Relaxed crystal structures

Li4Co3Ti3Nb2O16 (Cm), relaxed in r2SCAN:
{"group": "Cm", "cell": {"a": 10.264, "b": 5.892, "c": 9.712, "beta": 90.34}, "sites": [["Li", "2a", 0, 0, 0], ["Li", "2a", 0.0041, 0, 0.5094], ["Li", "2a", 0.3352, 0, 0.4213], ["Li", "2a", 0.6668, 0, 0.9179], ["Co", "2a", 0.8312, 0, 0.2239], ["Co", "4b", 0.4144, 0.2446, 0.7237], ["Ti", "2a", 0.1781, 0, 0.7458], ["Ti", "4b", 0.0959, 0.2509, 0.2336], ["Nb", "2a", 0.3525, 0, 0.0013], ["Nb", "2a", 0.6691, 0, 0.5135], ["O", "2a", 0.0078, 0, 0.3208], ["O", "2a", 0.0049, 0, 0.813], ["O", "2a", 0.166, 0, 0.1165], ["O", "2a", 0.3232, 0, 0.6215], ["O", "2a", 0.483, 0, 0.8668], ["O", "2a", 0.5212, 0, 0.3485], ["O", "2a", 0.6546, 0, 0.1195], ["O", "2a", 0.8349, 0, 0.593], ["O", "4b", 0.0908, 0.2522, 0.6039], ["O", "4b", 0.2368, 0.27, 0.3526], ["O", "4b", 0.2509, 0.2175, 0.8651], ["O", "4b", 0.4199, 0.2488, 0.108]]}

Mg2MnNb2O8 (C2/c), relaxed in r2SCAN:
{"group": "C2/c", "cell": {"a": 19.146, "b": 5.967, "c": 5.149, "beta": 90.13}, "sites": [["Mg", "8f", 0.2294, 0.1402, 0.2533], ["Mn", "4e", 0, 0.162, 0.25], ["Nb", "8f", 0.1173, 0.3307, 0.7587], ["O", "8f", 0.0602, 0.1248, 0.9105], ["O", "8f", 0.0721, 0.3928, 0.4259], ["O", "8f", 0.1881, 0.395, 0.0441], ["O", "8f", 0.1913, 0.1454, 0.6156]]}

Li4Mn3Fe3Nb2O16 (P1), relaxed in r2SCAN:
{"group": "P1", "cell": {"a": 5.854, "b": 5.904, "c": 9.652, "alpha": 89.8, "beta": 89.45, "gamma": 60.94}, "sites": [["Li", "1a", 0, 0, 0], ["Li", "1a", 0.0034, 0.9831, 0.5005], ["Li", "1a", 0.3359, 0.3196, 0.5862], ["Li", "1a", 0.6718, 0.665, 0.0856], ["Mn", "1a", 0.6599, 0.165, 0.2752], ["Mn", "1a", 0.8256, 0.3356, 0.7753], ["Mn", "1a", 0.8382, 0.8163, 0.7727], ["Fe", "1a", 0.1704, 0.6486, 0.2724], ["Fe", "1a", 0.1846, 0.1515, 0.2698], ["Fe", "1a", 0.345, 0.8362, 0.77], ["Nb", "1a", 0.3321, 0.3429, 0.9958], ["Nb", "1a", 0.6679, 0.6412, 0.4949], ["O", "1a", 0.0385, 0.468, 0.1463], ["O", "1a", 0.1516, 0.6667, 0.8952], ["O", "1a", 0.1956, 0.146, 0.9053], ["O", "1a", 0.3397, 0.8259, 0.3959], ["O", "1a", 0.3467, 0.3166, 0.3799], ["O", "1a", 0.4692, 0.4955, 0.1429], ["O", "1a", 0.4897, 0.5352, 0.6412], ["O", "1a", 0.4948, 0.0346, 0.1485], ["O", "1a", 0.5407, 0.9522, 0.6499], ["O", "1a", 0.6679, 0.1898, 0.9011], ["O", "1a", 0.677, 0.6582, 0.8764], ["O", "1a", 0.8273, 0.3159, 0.3965], ["O", "1a", 0.8498, 0.8003, 0.4064], ["O", "1a", 0.9631, 0.48, 0.6452], ["O", "1a", 0.9868, 0.9958, 0.1876], ["O", "1a", 0.9921, 0.9998, 0.689]]}

Li4Fe3Ti3Nb2O16 (P1), relaxed in r2SCAN:
{"group": "P1", "cell": {"a": 5.911, "b": 5.951, "c": 9.707, "alpha": 89.37, "beta": 89.63, "gamma": 60.43}, "sites": [["Li", "1a", 0, 0, 0], ["Li", "1a", 0.0207, 0.0011, 0.4942], ["Li", "1a", 0.354, 0.3285, 0.0836], ["Li", "1a", 0.6788, 0.6617, 0.5797], ["Fe", "1a", 0.1789, 0.6508, 0.777], ["Fe", "1a", 0.3618, 0.8234, 0.2691], ["Fe", "1a", 0.8483, 0.8332, 0.2761], ["Ti", "1a", 0.1575, 0.1994, 0.7745], ["Ti", "1a", 0.6717, 0.1643, 0.764], ["Ti", "1a", 0.8591, 0.3468, 0.2609], ["Nb", "1a", 0.3515, 0.3366, 0.4889], ["Nb", "1a", 0.6519, 0.6956, 0.0026], ["O", "1a", 0.0092, 0.0092, 0.682], ["O", "1a", 0.0185, 0.0033, 0.1868], ["O", "1a", 0.0499, 0.4653, 0.6443], ["O", "1a", 0.1771, 0.1819, 0.3952], ["O", "1a", 0.1894, 0.6628, 0.4086], ["O", "1a", 0.341, 0.837, 0.8972], ["O", "1a", 0.3652, 0.3028, 0.8818], ["O", "1a", 0.4959, 0.0345, 0.6523], ["O", "1a", 0.5055, 0.4645, 0.6502], ["O", "1a", 0.5398, 0.9656, 0.1316], ["O", "1a", 0.5584, 0.4905, 0.1386], ["O", "1a", 0.6791, 0.1811, 0.3984], ["O", "1a", 0.6932, 0.6492, 0.3751], ["O", "1a", 0.8432, 0.8317, 0.8917], ["O", "1a", 0.8489, 0.3274, 0.8857], ["O", "1a", 0.9876, 0.4982, 0.1392]]}

Li4MnNb2WO12 (P1), relaxed in r2SCAN:
{"group": "P1", "cell": {"a": 5.056, "b": 5.401, "c": 7.384, "alpha": 95.11, "beta": 90.04, "gamma": 90.46}, "sites": [["Li", "1a", 0, 0, 0], ["Li", "1a", 0.0061, 0.9916, 0.4631], ["Li", "1a", 0.498, 0.5425, -0.0112], ["Li", "1a", 0.5086, 0.6678, 0.385], ["Mn", "1a", 0.0021, 0.5987, 0.1852], ["Nb", "1a", -0.0002, 0.5559, 0.684], ["Nb", "1a", 0.5112, 0.1141, 0.206], ["W", "1a", 0.5075, 0.075, 0.7039], ["O", "1a", 0.1159, 0.6081, 0.9341], ["O", "1a", 0.2006, 0.8982, 0.2413], ["O", "1a", 0.1881, 0.2689, 0.6179], ["O", "1a", 0.3092, 0.4167, 0.2345], ["O", "1a", 0.3181, 0.7937, 0.62], ["O", "1a", 0.3701, 0.0989, 0.9315], ["O", "1a", 0.6311, 0.0975, 0.4489], ["O", "1a", 0.6703, 0.4089, 0.749], ["O", "1a", 0.7075, 0.7963, 0.1307], ["O", "1a", 0.8102, 0.3017, 0.123], ["O", "1a", 0.8122, 0.9195, 0.7506], ["O", "1a", 0.8904, 0.6159, 0.4331]]}
